Relaxed structures: P4/mmm TiAl(110) on Fm-3m TiN(100)

5 cells of TiAl(110) on 9 of TiN(100), with [1-1-2] along [011]; the film is strained by +1.2% and −1.1% in the plane and +0.1% along its normal. The learned potential PET-MAD placed the film on the substrate, for up to three pairs of terminations. DFT then relaxed up to 6 Å on each side of the interface, with the rest of the substrate held and the rest of the film rigid, and the same atoms of each slab alone.

The strained slab of P4/mmm TiAl(110) alone (30 Al and 30 Ti atoms), relaxed in r2SCAN+rVV10:
60
Lattice="8.9787 0 0 0 8.9787 0 0 0 23.04" pbc="T T F"
Al 4.18 0.584 6.583
Ti 1.486 1.483 6.612
Al 7.772 2.38 6.583
Ti 5.078 3.279 6.612
Al 2.384 4.176 6.583
Ti 8.669 5.074 6.611
Al 5.976 5.972 6.583
Ti 3.283 6.869 6.612
Al 0.589 7.767 6.583
Ti 6.874 8.665 6.612
Al 8.67 0.584 8.513
Al 3.283 2.38 8.513
Al 6.874 4.175 8.513
Al 1.487 5.971 8.513
Al 5.079 7.767 8.513
Ti 5.976 1.481 8.574
Ti 0.589 3.277 8.574
Ti 4.181 5.073 8.574
Ti 7.772 6.869 8.574
Ti 2.385 8.665 8.574
Al 4.181 0.583 10.525
Ti 1.488 1.481 10.542
Al 7.773 2.379 10.525
Ti 5.079 3.276 10.542
Al 2.386 4.174 10.525
Ti 8.671 5.072 10.542
Al 5.977 5.97 10.525
Ti 3.284 6.868 10.542
Al 0.59 7.766 10.525
Ti 6.875 8.664 10.542
Al 8.67 0.582 12.499
Ti 5.979 1.48 12.496
Al 3.283 2.378 12.499
Ti 0.592 3.276 12.496
Al 6.874 4.173 12.499
Ti 4.183 5.072 12.496
Al 1.487 5.969 12.499
Ti 7.775 6.867 12.496
Al 5.079 7.765 12.499
Ti 2.388 8.663 12.496
Al 4.181 0.582 14.504
Ti 1.487 1.479 14.463
Al 7.772 2.378 14.504
Ti 5.079 3.275 14.463
Al 2.385 4.174 14.504
Ti 8.67 5.07 14.463
Al 5.976 5.97 14.504
Ti 3.283 6.866 14.463
Al 0.589 7.765 14.504
Ti 6.875 8.662 14.463
Al 8.668 0.583 16.435
Ti 5.975 1.479 16.438
Al 3.281 2.379 16.435
Ti 0.588 3.275 16.438
Al 6.872 4.175 16.435
Ti 4.179 5.071 16.438
Al 1.485 5.97 16.435
Ti 7.771 6.866 16.438
Al 5.077 7.766 16.435
Ti 2.384 8.662 16.438
